Relaxed point defects in SnPb4Te5 (I4/mmm)

Each is one defect in a periodic cell, named by the atoms that it adds and removes. Nearby atoms may have rearranged, and its site needn't be the most stable one. Unless it was free, the lattice is the bulk crystal's, which may come from another functional.

One interstitial Sn atom (Pb20Sn6Te25, charge +4), relaxed in r2SCAN+rVV10:
51
Lattice="9.1397 4.5698 0 4.5698 -9.1397 0 2.2849 2.2849 -16.1552" pbc="T T T"
Te 9.146 -4.506 -16.134
Sn 11.436 -2.287 -16.108
Te 9.091 -0.069 -16.123
Te 13.786 -0.024 -16.137
Sn 2.388 2.329 -16.086
Sn 8.987 2.387 -14.724
Te 6.819 -2.322 -12.985
Te 11.339 2.265 -12.971
Te 6.896 -6.848 -12.946
Te 11.427 -2.3 -12.927
Pb 4.569 -0.056 -12.941
Pb 9.12 -4.521 -12.832
Pb 13.734 -0.069 -12.839
Te 6.852 2.236 -12.837
Pb 9.127 -0.271 -12.57
Pb 9.151 4.843 -12.478
Te 4.56 -4.556 -9.664
Te 9.161 -4.549 -9.651
Te 4.583 0.029 -9.717
Pb 6.909 -6.795 -9.601
Pb 6.825 -2.296 -9.634
Pb 11.423 -2.264 -9.567
Te 9.138 0.002 -9.572
Pb 6.882 2.342 -9.566
Pb 11.424 2.301 -9.633
Te 9.169 4.616 -9.518
Pb 4.56 0 -6.578
Te 11.424 2.28 -6.47
Te 6.857 -6.856 -6.436
Pb 4.569 -4.581 -6.434
Pb 9.138 -4.575 -6.394
Te 6.847 -2.286 -6.437
Te 11.429 -2.294 -6.422
Pb 9.155 -0.032 -6.42
Te 6.857 2.277 -6.423
Pb 9.149 4.569 -6.271
Pb 6.798 -6.812 -3.287
Pb 11.463 -2.368 -3.28
Pb 2.277 -2.316 -3.343
Pb 6.855 -2.315 -3.283
Pb 6.82 2.277 -3.28
Te 4.534 0 -3.217
Te 9.149 -0.035 -3.176
Te 4.533 -4.567 -3.138
Te 9.137 -4.578 -3.117
Te 9.165 4.545 -3.089
Sn 4.136 0.085 -0.375
Sn 9.519 -0.138 -0.299
Sn 4.511 -4.575 -0.028
Te 2.286 -2.283 -0.003
Te 6.978 2.503 -0.022

One interstitial Sn atom (Pb20Sn6Te25, charge +2), relaxed in r2SCAN+rVV10:
51
Lattice="9.1397 4.5698 0 4.5698 -9.1397 0 2.2849 2.2849 -16.1552" pbc="T T T"
Sn 2.343 2.229 -16.141
Sn 9.202 2.28 -14.842
Te 6.883 -6.852 -12.959
Te 6.849 -2.299 -12.985
Te 11.425 -2.285 -12.964
Pb 9.138 -4.572 -12.869
Pb 4.596 -0.002 -12.901
Pb 13.737 -0.012 -12.873
Te 11.548 2.245 -12.796
Te 6.791 2.325 -12.845
Pb 9.146 -0.19 -12.67
Pb 9.141 4.758 -12.641
Pb 6.881 -6.821 -9.681
Te 4.566 -4.575 -9.658
Te 9.136 -4.543 -9.676
Pb 6.821 -2.285 -9.692
Pb 11.43 -2.28 -9.659
Te 4.576 0.021 -9.687
Pb 6.834 2.336 -9.658
Pb 11.462 2.286 -9.664
Te 9.135 0.004 -9.63
Te 9.154 4.592 -9.612
Te 6.851 -6.86 -6.467
Pb 4.584 -4.574 -6.45
Pb 9.141 -4.577 -6.454
Te 6.85 -2.286 -6.506
Te 11.425 -2.289 -6.452
Pb 4.575 0.004 -6.544
Pb 9.149 -0.017 -6.459
Te 6.864 2.274 -6.46
Te 11.418 2.281 -6.432
Pb 9.139 4.562 -6.357
Pb 6.816 -6.804 -3.296
Pb 2.287 -2.281 -3.334
Pb 6.831 -2.302 -3.299
Pb 11.455 -2.326 -3.291
Pb 6.825 2.332 -3.277
Te 4.539 -4.558 -3.164
Te 9.118 -4.549 -3.194
Te 4.533 0.033 -3.185
Te 9.144 -0.013 -3.17
Te 9.148 4.566 -3.131
Sn 9.521 -0.124 -0.273
Sn 4.221 0.138 -0.272
Te 6.787 -2.583 -0.161
Sn 9.115 -4.559 -0.065
Te 6.816 2.576 -0.133
Te 6.856 -6.831 -0.001
Sn 4.508 -4.552 -0.035
Te 2.274 -2.293 0.001
Te 11.378 -2.332 0.001

One interstitial Sn atom (Pb20Sn6Te25, charge +3, atomic moments summing to 0.6 μB), loosely relaxed in r2SCAN+rVV10:
51
Lattice="9.1397 4.5698 0 4.5698 -9.1397 0 2.2849 2.2849 -16.1552" pbc="T T T"
Te 9.167 -4.514 -16.132
Sn 11.447 -2.287 -16.148
Te 4.573 0.009 -16.145
Te 13.749 -0.015 -16.131
Sn 2.367 2.3 -16.086
Sn 8.989 2.366 -14.777
Te 6.827 -2.318 -12.964
Te 6.883 -6.851 -12.935
Te 11.431 -2.302 -12.931
Pb 4.563 -0.046 -12.904
Te 11.429 2.234 -12.898
Pb 9.131 -4.549 -12.828
Pb 13.723 -0.035 -12.84
Te 6.79 2.26 -12.796
Pb 9.138 -0.231 -12.614
Pb 9.156 4.797 -12.535
Te 4.581 0.025 -9.683
Pb 11.438 2.295 -9.658
Pb 6.893 -6.807 -9.618
Te 4.564 -4.563 -9.644
Te 9.148 -4.545 -9.647
Pb 6.825 -2.289 -9.641
Pb 11.428 -2.271 -9.59
Te 9.138 0.002 -9.585
Pb 6.861 2.34 -9.583
Te 9.162 4.603 -9.554
Pb 4.561 -0.004 -6.552
Te 6.855 -6.858 -6.435
Pb 4.573 -4.578 -6.427
Pb 9.137 -4.578 -6.404
Te 6.85 -2.288 -6.449
Te 11.426 -2.293 -6.421
Pb 9.147 -0.028 -6.42
Te 6.859 2.275 -6.422
Te 11.421 2.276 -6.446
Pb 9.144 4.566 -6.301
Pb 6.809 -6.81 -3.276
Pb 11.455 -2.35 -3.265
Pb 2.276 -2.311 -3.332
Pb 6.851 -2.317 -3.27
Pb 6.828 2.293 -3.264
Te 4.543 0.01 -3.186
Te 9.155 -0.028 -3.158
Te 4.543 -4.564 -3.137
Te 9.137 -4.569 -3.146
Te 9.165 4.557 -3.103
Sn 4.148 0.1 -0.328
Sn 9.481 -0.148 -0.246
Te 6.933 2.582 -0.074
Sn 4.513 -4.538 -0.013
Te 6.875 -2.461 -0.036

One interstitial Sn atom (Pb20Sn6Te25, charge +1, atomic moments summing to 0.6 μB), loosely relaxed in r2SCAN+rVV10:
51
Lattice="9.1397 4.5698 0 4.5698 -9.1397 0 2.2849 2.2849 -16.1552" pbc="T T T"
Te 9.149 -4.566 -16.143
Sn 6.792 -2.231 -16.144
Te 4.653 0.029 -16.116
Sn 2.326 2.269 -16.117
Sn 9.568 2.225 -14.968
Te 6.858 -6.88 -12.953
Te 6.828 -2.277 -12.976
Te 11.386 -2.261 -12.979
Pb 9.105 -4.576 -12.858
Pb 4.577 0.03 -12.854
Pb 13.735 -0.03 -12.878
Te 6.75 2.355 -12.866
Pb 9.057 4.699 -12.758
Pb 9.054 -0.081 -12.734
Te 11.599 2.244 -12.725
Pb 6.831 -6.826 -9.675
Te 4.541 -4.564 -9.658
Te 9.091 -4.528 -9.674
Pb 6.792 -2.264 -9.693
Pb 11.392 -2.263 -9.693
Te 9.104 0.024 -9.666
Pb 6.772 2.352 -9.699
Te 9.115 4.595 -9.66
Te 4.541 0.029 -9.648
Pb 11.413 2.303 -9.615
Te 6.838 -6.861 -6.458
Te 6.837 -2.284 -6.516
Te 11.411 -2.285 -6.473
Pb 4.559 0.003 -6.453
Pb 9.11 -0.001 -6.473
Te 6.838 2.285 -6.473
Pb 4.561 -4.573 -6.426
Pb 9.127 -4.572 -6.442
Te 11.41 2.282 -6.391
Pb 9.123 4.565 -6.385
Pb 6.821 -6.839 -3.252
Pb 2.291 -2.277 -3.269
Pb 6.816 -2.314 -3.298
Pb 11.446 -2.334 -3.295
Pb 6.813 2.323 -3.291
Te 4.543 -4.587 -3.165
Te 9.116 -4.572 -3.209
Te 9.118 -0.017 -3.245
Te 9.143 4.551 -3.152
Te 4.549 0.007 -3.139
Sn 9.71 -0.096 -0.376
Te 6.823 -2.643 -0.208
Sn 9.137 -4.578 -0.052
Sn 4.33 0.183 -0.094
Te 6.835 2.526 -0.132
Te 11.482 -2.427 -0.008

Te in place of one Sn atom (Pb40Sn9Te51, charge +2), relaxed in r2SCAN+rVV10:
100
Lattice="13.7095 -4.5698 0 -4.5698 -13.7095 0 2.2849 2.2849 -16.1552" pbc="T T T"
Sn 2.28 -11.416 -16.152
Te -0.063 -9.185 -16.153
Te 9.138 -4.556 -16.152
Te 13.746 -4.492 -16.153
Te 9.056 -13.603 -16.148
Sn 11.403 -11.389 -16.143
Sn 2.293 -6.769 -16.139
Te 4.527 -4.593 -16.15
Te -2.296 -11.408 -13.1
Te 2.275 -11.409 -12.991
Te 6.836 -11.401 -13.009
Te 11.41 -11.403 -12.986
Te 2.271 -6.837 -12.999
Te 6.84 -6.837 -12.987
Te 11.417 -6.836 -12.994
Te 2.272 -2.273 -12.983
Te 6.846 -2.276 -13.003
Te 11.413 -2.269 -12.984
Pb 4.556 -13.696 -12.897
Pb 9.105 -13.67 -12.892
Pb 0 -9.111 -12.883
Pb 4.548 -9.117 -12.911
Pb 9.12 -9.123 -12.9
Pb -0.015 -4.552 -12.922
Pb 4.56 -4.551 -12.893
Pb 9.132 -4.558 -12.912
Pb 13.685 -4.562 -12.934
Pb 4.576 -0.003 -12.899
Te 4.558 -13.694 -9.669
Te 9.129 -13.694 -9.677
Pb -2.29 -11.392 -9.654
Pb 2.274 -11.4 -9.709
Pb 6.834 -11.404 -9.715
Pb 11.412 -11.404 -9.701
Te -0.011 -9.123 -9.673
Te 4.563 -9.124 -9.68
Te 9.129 -9.123 -9.674
Pb 2.276 -6.828 -9.705
Pb 6.843 -6.839 -9.711
Pb 11.4 -6.843 -9.73
Te -0.012 -4.553 -9.686
Te 4.56 -4.556 -9.668
Te 13.701 -4.552 -9.652
Te 9.126 -4.549 -9.68
Pb 2.276 -2.278 -9.723
Pb 6.843 -2.266 -9.712
Pb 11.402 -2.266 -9.719
Te 4.556 0.021 -9.685
Te 6.843 -15.982 -6.471
Te -2.297 -11.412 -6.5
Te 2.272 -11.409 -6.479
Te 6.845 -11.408 -6.488
Te 11.411 -11.408 -6.469
Te 2.274 -6.839 -6.479
Te 6.84 -6.838 -6.472
Te 11.413 -6.839 -6.484
Pb -0.017 -4.556 -6.453
Pb 13.684 -4.563 -6.499
Te 2.272 -2.268 -6.476
Te 6.847 -2.272 -6.486
Pb -0.002 -13.695 -6.438
Pb 4.55 -13.688 -6.444
Pb 9.122 -13.685 -6.43
Pb -0.005 -9.11 -6.426
Pb 4.554 -9.12 -6.444
Pb 9.121 -9.128 -6.449
Pb 4.562 -4.554 -6.439
Pb 9.125 -4.56 -6.449
Pb 6.816 -15.954 -3.254
Pb 6.84 -11.406 -3.262
Pb 2.277 -6.831 -3.252
Pb 11.397 -6.845 -3.275
Pb 2.291 -2.284 -3.259
Pb 6.844 -2.262 -3.259
Te -0.007 -13.692 -3.172
Te 4.556 -13.684 -3.151
Te 9.132 -13.694 -3.171
Pb -2.286 -11.393 -3.212
Pb 2.262 -11.396 -3.244
Pb 11.408 -11.402 -3.233
Te -0.015 -9.122 -3.162
Te 4.565 -9.127 -3.167
Te 9.132 -9.122 -3.156
Pb 6.846 -6.838 -3.246
Te -0.008 -4.555 -3.17
Te 4.567 -4.559 -3.152
Te 9.128 -4.554 -3.167
Te 13.698 -4.555 -3.052
Te 9.108 -18.25 0.001
Te 2.277 -15.981 0
Sn 4.514 -13.713 -0.001
Te 2.285 -11.427 -0.003
Te 6.873 -11.377 -0.003
Te 11.417 -11.414 0
Sn 9.062 -9.163 -0.016
Sn 4.541 -9.129 0.001
Sn -0.014 -4.573 -0.01
Sn 9.101 -4.558 -0.007
Sn 4.578 -4.519 0.001
Te 2.347 -2.358 -0.002

Te in place of one Pb atom (Pb39Sn10Te51, charge +2), relaxed in r2SCAN+rVV10:
100
Lattice="13.7095 -4.5698 0 -4.5698 -13.7095 0 2.2849 2.2849 -16.1552" pbc="T T T"
Te 0 -4.571 -16.153
Te 9.137 -4.567 -16.153
Te 13.718 -4.56 -16.151
Te 9.137 0 -16.152
Te 9.14 -13.714 -16.149
Sn 2.29 -11.43 -16.149
Sn 11.423 -11.416 -16.15
Sn 6.853 -6.852 -16.148
Sn 2.284 -2.288 -16.149
Sn 11.417 -2.288 -16.146
Te 4.562 0.007 -16.142
Pb 9.118 -13.693 -12.966
Te 2.291 -11.427 -12.977
Te 6.856 -11.421 -12.962
Te 11.423 -11.428 -12.985
Pb 0.019 -9.123 -12.97
Pb 4.568 -9.135 -12.955
Pb 9.132 -9.141 -12.953
Te 2.279 -6.865 -12.967
Te 6.852 -6.857 -12.965
Te 11.423 -6.855 -12.952
Pb 4.573 -4.569 -12.954
Pb 13.685 -4.59 -12.96
Te 2.282 -2.29 -12.965
Te 6.85 -2.297 -12.958
Te 11.418 -2.288 -12.962
Pb 4.588 -0.024 -12.962
Pb 4.569 -13.711 -12.947
Te -2.289 -11.433 -12.854
Pb -0.002 -4.571 -12.948
Pb 9.139 -4.576 -12.949
Te 9.224 -13.796 -9.676
Te 4.565 -13.712 -9.674
Te -2.292 -11.421 -9.746
Pb 2.305 -11.428 -9.714
Pb 6.831 -11.417 -9.714
Pb 11.43 -11.413 -9.71
Te -0.104 -9.259 -9.694
Te 4.598 -9.173 -9.683
Te 9.165 -9.114 -9.678
Pb 6.85 -6.857 -9.711
Pb 11.391 -6.893 -9.711
Pb 2.308 -6.821 -9.71
Te -0.003 -4.573 -9.673
Te 4.537 -4.603 -9.677
Te 9.104 -4.541 -9.674
Te 13.805 -4.456 -9.654
Pb 2.273 -2.301 -9.71
Pb 6.867 -2.295 -9.711
Pb 11.392 -2.287 -9.707
Te 4.475 0.083 -9.683
Te -2.282 -11.427 -6.582
Te 6.847 -16.001 -6.461
Te 2.288 -11.428 -6.479
Te 6.861 -11.423 -6.487
Te 11.425 -11.422 -6.473
Te 2.279 -6.87 -6.483
Te 6.853 -6.857 -6.477
Te 11.431 -6.845 -6.476
Te 2.28 -2.287 -6.452
Te 6.848 -2.295 -6.48
Pb 0.011 -13.724 -6.403
Pb 4.567 -13.712 -6.418
Pb 9.134 -13.702 -6.402
Pb 0.009 -9.138 -6.409
Pb 4.571 -9.143 -6.418
Pb 9.137 -9.144 -6.414
Pb 0.001 -4.575 -6.413
Pb 4.573 -4.576 -6.415
Pb 9.137 -4.577 -6.411
Pb 13.702 -4.578 -6.405
Pb 6.838 -15.987 -3.217
Te -0.002 -13.708 -3.173
Te 4.566 -13.708 -3.161
Te 9.14 -13.714 -3.173
Pb -2.276 -11.411 -3.21
Pb 2.283 -11.422 -3.226
Pb 6.849 -11.428 -3.22
Pb 11.423 -11.422 -3.219
Te -0.007 -9.141 -3.167
Te 4.571 -9.141 -3.168
Te 9.141 -9.143 -3.159
Pb 2.289 -6.851 -3.216
Pb 6.856 -6.861 -3.224
Pb 11.412 -6.867 -3.216
Te 0 -4.569 -3.163
Te 4.572 -4.572 -3.164
Te 9.138 -4.572 -3.163
Pb 2.293 -2.299 -3.211
Pb 6.855 -2.286 -3.215
Te 13.711 -4.569 -3.073
Sn 4.563 -13.708 -0.004
Te -2.292 -11.433 -0.036
Te 2.286 -11.431 -0.001
Te 6.86 -11.422 -0.002
Sn 9.13 -9.151 -0.001
Sn 0.013 -9.133 -0.004
Te 2.275 -6.861 0
Sn 4.578 -4.572 -0.004
Sn 13.694 -4.577 -0.004
